Relaxed structures: amorphous Al60Sr40 oxide

A learned potential made each cell by melting and quenching, and DFT then relaxed it at 0 K.

A cell of the glass, with its volume free (Al26O57Sr18), relaxed in r2SCAN+rVV10:
101
Lattice="11.3708 0 0 0 11.3708 0 0 0 11.3708" pbc="T T T"
O 8.007 0.082 0.05
O 10.911 4.627 0.333
Al 4.877 9.531 0.374
Al 1.089 3.864 0.477
O 8.68 8.781 0.525
O 8.599 6.12 0.59
O 0.572 0.204 0.698
Al 8.045 1.713 0.664
O 6.34 2.128 0.732
Al 9.258 4.509 0.879
O 5.386 4.928 0.9
O 4.103 8.184 1.219
Sr 1.869 9.513 1.278
O 5.643 10.651 1.468
Sr 4.008 1.342 1.72
Al 8.356 7.484 1.698
Sr 9.84 10.624 1.655
O 11.218 8.454 1.786
O 1.699 3.285 1.977
O 9.06 1.522 2.09
Sr 3.306 5.072 2.173
O 6.701 7.471 2.26
O 8.796 4.169 2.542
Al 5.076 7.931 2.626
O 2.575 11.137 2.974
Sr 0.716 1.444 3.063
Sr 6.513 4.883 3.161
Al 6.118 10.654 3.153
O 4.569 3.316 3.258
O 9.158 7.288 3.263
Al 10.752 8.084 3.41
Al 8.79 2.575 3.459
O 4.912 9.383 3.674
O 7.7 10.146 3.698
O 4.665 6.704 3.83
O 5.362 0.625 3.954
O 7.215 2.658 4.231
O 0.364 6.845 4.222
Al 3.345 10.238 4.211
O 10.454 9.619 4.266
Al 5.47 2.334 4.359
O 10.281 2.908 4.379
Sr 9.875 5.265 4.622
O 2.576 8.594 4.6
Al 9 10.378 4.895
Sr 7.303 7.824 4.953
O 9.199 0.709 5.139
Al 3.972 7.579 5.193
Al 1.489 7.382 5.418
O 0.779 1.218 5.614
Al 10.5 1.784 5.739
O 7.217 5.427 5.716
O 3.189 10.911 5.827
O 5.055 2.556 6.06
O 2.91 6.481 6.081
O 4.967 8.584 6.222
Sr 7.011 1.012 6.438
O 8.287 9.59 6.377
O 9.406 6.57 6.684
Sr 2.849 1.85 6.803
O 0.642 7.976 6.797
Sr 0.824 10.432 6.845
Al 4.16 10.046 6.961
Sr 5.041 4.706 7.142
O 10.16 2.486 7.293
Al 7.975 5.726 7.319
Al 10.671 7.248 7.681
O 5.329 11.087 7.709
O 10.051 11.197 7.667
Al 9.106 9.796 7.968
O 6.618 6.469 8.202
O 3.193 9.292 8.21
Sr 6.239 8.757 8.257
O 3.013 3.87 8.357
Al 9.585 1.289 8.479
O 8.609 4.611 8.542
O 7.853 1.791 8.72
Sr 2.314 6.871 8.725
O 9.974 8.488 8.671
O 0.096 6.189 8.808
Sr 10.964 3.941 9.072
O 1.567 0.074 9.205
O 7.898 10.142 9.152
Al 7.799 3.401 9.466
O 6.16 3.913 9.749
Al 2.483 9.999 9.671
Sr 5.748 0.684 9.898
O 10.437 1.495 9.942
Al 2.856 3.511 10.043
O 1.588 8.648 10.341
Al 0.631 0.955 10.479
O 1.343 2.634 10.525
Sr 6.51 6.352 10.724
O 6.16 8.968 10.697
O 4.088 2.566 10.85
Sr 10.817 7.459 10.876
Al 7.739 9.833 10.864
O 3.732 10.503 10.85
O 8.524 3.271 11.139
O 2.348 4.901 11.068
Al 5.52 3.475 11.342

A cell of the glass, with its volume free (Al26O56Sr17), relaxed in r2SCAN+rVV10:
99
Lattice="11.176 0 0 0 11.176 0 0 0 11.176" pbc="T T T"
Sr 7.309 0.235 0.053
Sr 10.704 3.888 0.137
O 9.531 10.462 0.077
O 1.761 5.183 0.178
Sr 7.108 5.207 0.187
O 7.412 7.813 0.378
Al 3.428 4.724 0.478
O 0.146 1.541 0.627
Sr 9.866 7.855 0.575
O 4.425 0.554 0.691
O 1.203 7.873 0.77
Al 5.049 2.166 0.924
Al 1.634 9.568 0.943
O 3.515 3.051 1.049
Al 10.286 0.277 1.294
O 6.093 9.862 1.509
O 3.978 5.799 1.703
O 3.204 9.579 1.7
O 8.567 3.797 1.769
Al 6.982 8.413 1.988
Al 4.586 10.568 2.043
O 0.41 10.405 2.096
O 8.871 0.931 2.172
O 6.252 2.008 2.155
O 10.391 6.094 2.234
Sr 1.641 1.948 2.591
Al 7.933 2.367 2.558
Sr 1.561 6.291 2.618
O 8.453 8.78 2.85
Al 9.622 4.69 2.894
O 5.961 7.476 3.067
Al 4.808 6.18 3.169
O 10.942 3.543 3.258
O 4.755 11.146 3.671
O 5.629 4.749 3.79
Al 0.699 10.135 3.856
O 1.128 8.435 4.06
Sr 8.019 10.736 4.146
O 8.621 5.265 4.219
O 2.017 0.047 4.283
O 7.656 2.643 4.29
Sr 9.827 7.405 4.266
Sr 5.173 2.298 4.41
O 3.532 6.698 4.364
Al 7.183 4.391 4.574
O 2.082 3.131 4.723
O 10.457 10.662 4.76
Al 0.434 3.819 4.872
Al 3.622 10.823 4.953
O 0.547 5.572 5.052
Al 2.454 7.921 5.115
Sr 5.701 8.103 5.568
O 3.485 9.239 5.657
O 3.993 0.928 6.118
Sr 3.279 4.794 6.116
O 6.53 4.096 6.178
O 6.723 10.076 6.158
O 10.839 3.029 6.279
O 9.335 8.735 6.289
Sr 1.487 1.272 6.411
Al 10.144 10.262 6.469
O 1.831 7.305 6.62
O 7.32 6.708 6.698
Al 0.592 6.094 6.769
Sr 8.358 2.721 7.21
O 10.096 6.267 7.285
Al 8.785 7.439 7.259
O 0.466 10.405 7.318
O 9.004 0.13 7.392
Al 6.405 5.382 7.36
O 4.75 5.994 7.534
O 1.382 4.755 7.587
Al 7.296 10.743 7.657
Al 4.709 1.028 7.757
O 6.472 1.123 7.877
Al 0.22 3.507 7.944
Sr 2.224 9.137 8.143
O 4.218 2.629 8.393
O 0.86 2.068 8.674
O 3.879 10.986 8.699
O 6.757 4.453 8.804
O 10.037 4.105 8.855
O 8.655 7.503 9.002
Al 9.886 5.95 9.17
Al 4.412 6.407 9.211
O 7.089 9.871 9.247
Sr 10.791 0.095 9.417
Al 5.372 3.508 9.354
O 0.186 6.862 9.546
O 5.707 7.471 9.591
O 3.017 7.318 9.737
Al 7.26 8.196 9.819
Sr 2.613 1.382 10.176
O 4.435 4.878 10.178
Sr 4.4 9.438 10.506
O 1.703 10.252 10.506
Al 1.549 6.791 10.573
O 6.01 2.665 10.743
O 9.233 5.658 10.771

A cell of the glass, with its volume free (Al26O57Sr18), relaxed in r2SCAN+rVV10:
101
Lattice="11.3498 0 0 0 11.3498 0 0 0 11.3498" pbc="T T T"
O 9.046 0.882 0.057
Al 9.631 2.512 0.099
O 3.265 4.987 0.538
O 6.848 5.408 0.507
Al 9.829 7.692 0.594
O 9.963 5.909 0.694
O 2.687 8.469 0.759
Sr 6.748 2.381 0.955
Sr 4.801 6.75 1.017
Sr 6.937 9.732 1.031
Al 3.886 3.449 1.098
Al 1.959 0.992 1.222
Al 8.257 5.913 1.386
O 11.151 8.484 1.406
Sr 0.979 4.636 1.538
O 8.36 7.676 1.609
O 3.337 11.282 1.561
O 2.473 2.563 1.767
O 0.404 0.528 1.922
O 9.581 2.689 1.946
Al 1.417 8.092 1.957
Al 3.377 9.609 1.98
O 6.489 0.482 2.443
O 5.106 3.404 2.357
O 4.919 8.935 2.45
Al 10.228 1.095 2.573
O 1.41 6.62 2.825
O 9.215 11.053 2.842
O 8.228 5.041 2.87
O 2.074 9.27 3.134
Al 9.461 3.897 3.308
Sr 4.36 1.26 3.396
O 10.984 4.599 3.64
Sr 10.324 7.032 3.601
Al 7.63 11.189 3.579
Sr 5.93 4.812 4.124
O 7.082 9.593 4.073
O 10.611 1.595 4.235
Al 5.44 8.914 4.171
Sr 0.571 10.631 4.402
O 5.34 7.264 4.789
O 8.743 3.434 4.909
Sr 2.795 6.837 4.906
O 3.627 4.602 4.993
O 7.876 0.817 5.075
O 4.419 9.959 5.186
O 5.405 2.234 5.325
Al 9.297 1.806 5.363
O 8.96 6.371 5.529
O 10.83 8.682 5.477
Sr 0.621 3.63 5.609
O 2.567 2.085 5.687
Al 3.953 3.159 5.886
Al 8.499 4.733 6.118
Al 6.542 1.257 6.246
Sr 8.216 9.203 6.157
O 0.71 6.129 6.386
O 6.814 4.763 6.519
O 0.961 0.068 6.723
Al 10.326 6.339 6.654
O 9.918 1.693 6.94
Al 4.704 10.394 6.869
O 6.37 11.004 6.913
Al 2.288 1.152 7.153
O 9.899 4.692 7.192
Al 11.089 8.935 7.21
Sr 5.577 6.805 7.313
O 4.406 3.4 7.54
O 3.675 0.246 7.623
Al 10.847 0.397 7.586
O 7.046 2.217 7.635
O 9.944 10.245 7.576
O 3.299 6.542 7.706
Al 6.11 3.68 7.761
Al 1.572 6.687 7.85
O 10.018 7.578 7.867
O 1.236 8.456 7.95
O 4.755 9.148 8.125
O 7.391 8.541 8.424
O 1.746 2.283 8.463
Sr 8.195 0.587 9.035
Al 8.782 7.774 9.144
O 6.037 4.706 9.172
O 10.888 0.696 9.29
Sr 3.338 4.426 9.42
O 1.257 5.914 9.372
Al 6.038 9.235 9.351
Sr 10.491 4.912 9.578
O 8.411 6.153 9.576
Sr 3.019 8.302 9.657
Al 0.787 1.774 9.839
Sr 4.17 0.642 9.987
O 6.351 10.776 10.145
Al 7.366 4.943 10.247
O 9.48 8.63 10.512
O 8.437 3.524 10.623
O 5.394 8.207 10.616
O 1.763 0.724 10.849
O 11.263 2.942 10.881
O 4.604 2.612 11.075
Sr 10.859 10.589 11.271
